Relaxed structures: Cr(110) on Al2O3(01−12) (corundum structure)

The metal film is strained to fit the substrate, and the learned potential PET-MAD placed it. DFT then relaxed the substrate's upper half and the film's two nearest planes, with the rest of the film rigid.

The substrate's slab alone (36 Al and 54 O atoms), relaxed in r2SCAN+rVV10:
90
Lattice="0 5.1205 0 -14.2563 0 0 0 0 27.9521" pbc="T T F"
O -13.491 1.453 5.5
O -8.739 1.453 5.5
O -3.987 1.453 5.5
O -12.646 4.013 5.5
O -7.894 4.013 5.5
O -3.142 4.013 5.5
Al -12.015 0.559 5.905
Al -7.263 0.559 5.905
Al -2.511 0.559 5.905
Al -14.122 3.12 5.905
Al -9.37 3.12 5.905
Al -4.618 3.12 5.905
O -10.951 2.035 6.42
O -6.199 2.035 6.42
O -1.447 2.035 6.42
O -10.434 4.595 6.42
O -5.682 4.595 6.42
O -0.93 4.595 6.42
Al -9.52 0.916 7.186
Al -4.768 0.916 7.186
Al -0.016 0.916 7.186
Al -11.865 3.477 7.186
Al -7.113 3.477 7.186
Al -2.361 3.477 7.186
O -12.614 0.176 7.635
O -7.862 0.176 7.635
O -3.11 0.176 7.635
O -13.524 2.736 7.635
O -8.771 2.736 7.635
O -4.019 2.736 7.635
O -10.242 1.002 8.912
O -5.49 1.002 8.912
O -0.738 1.002 8.912
O -11.143 3.562 8.912
O -6.391 3.562 8.912
O -1.639 3.562 8.912
Al -11.883 0.23 9.304
Al -7.13 0.23 9.304
Al -2.378 0.23 9.304
Al -14.255 2.791 9.304
Al -9.502 2.791 9.304
Al -4.75 2.791 9.304
O -12.8 1.672 9.998
O -8.048 1.672 9.998
O -3.296 1.672 9.998
O -13.336 4.233 9.999
O -8.584 4.233 9.999
O -3.832 4.233 9.999
Al -14.255 0.554 10.691
Al -9.502 0.554 10.691
Al -4.75 0.554 10.691
Al -11.882 3.115 10.691
Al -7.13 3.115 10.691
Al -2.378 3.115 10.691
O -10.242 2.343 11.082
O -5.49 2.343 11.082
O -0.738 2.343 11.082
O -11.143 4.903 11.082
O -6.391 4.903 11.082
O -1.639 4.903 11.082
O -13.524 0.609 12.359
O -8.772 0.609 12.359
O -4.02 0.609 12.359
O -12.613 3.169 12.359
O -7.861 3.169 12.359
O -3.109 3.169 12.359
Al -9.52 2.429 12.808
Al -4.768 2.429 12.808
Al -0.016 2.429 12.808
Al -11.865 4.989 12.808
Al -7.113 4.989 12.808
Al -2.361 4.989 12.808
O -10.951 1.31 13.573
O -6.199 1.31 13.573
O -1.447 1.31 13.573
O -10.434 3.87 13.573
O -5.682 3.87 13.573
O -0.93 3.87 13.573
Al -14.122 0.226 14.088
Al -9.37 0.226 14.088
Al -4.618 0.226 14.088
Al -12.015 2.786 14.088
Al -7.263 2.786 14.088
Al -2.511 2.786 14.088
O -13.491 1.893 14.493
O -8.739 1.893 14.493
O -3.987 1.893 14.493
O -12.646 4.453 14.493
O -7.894 4.453 14.493
O -3.142 4.453 14.493

The strained film alone (48 Cr atoms), relaxed in r2SCAN+rVV10:
48
Lattice="0 5.1205 0 -14.2563 0 0 0 0 27.9521" pbc="T T F"
Cr -13.331 0.224 16.772
Cr -6.202 0.224 16.772
Cr -8.578 1.077 16.772
Cr -1.45 1.077 16.772
Cr -10.954 1.93 16.772
Cr -3.826 1.93 16.772
Cr -13.331 2.784 16.772
Cr -6.202 2.784 16.772
Cr -8.578 3.637 16.772
Cr -1.45 3.637 16.772
Cr -10.954 4.49 16.772
Cr -3.826 4.49 16.772
Cr -9.767 0.223 18.861
Cr -2.638 0.223 18.861
Cr -12.143 1.077 18.861
Cr -5.014 1.077 18.861
Cr -7.39 1.93 18.861
Cr -0.262 1.93 18.861
Cr -9.767 2.784 18.861
Cr -2.638 2.784 18.861
Cr -12.143 3.637 18.861
Cr -5.014 3.637 18.861
Cr -7.39 4.49 18.861
Cr -0.262 4.49 18.861
Cr -13.331 0.223 20.952
Cr -6.203 0.223 20.952
Cr -8.579 1.077 20.952
Cr -1.45 1.077 20.952
Cr -10.955 1.93 20.952
Cr -3.826 1.93 20.952
Cr -13.331 2.784 20.952
Cr -6.203 2.784 20.952
Cr -8.579 3.637 20.952
Cr -1.45 3.637 20.952
Cr -10.955 4.49 20.952
Cr -3.826 4.49 20.952
Cr -9.767 0.223 23.035
Cr -2.638 0.223 23.035
Cr -12.143 1.077 23.035
Cr -5.014 1.077 23.035
Cr -7.391 1.93 23.035
Cr -0.262 1.93 23.035
Cr -9.767 2.784 23.035
Cr -2.638 2.784 23.035
Cr -12.143 3.637 23.035
Cr -5.014 3.637 23.035
Cr -7.39 4.49 23.035
Cr -0.262 4.49 23.035
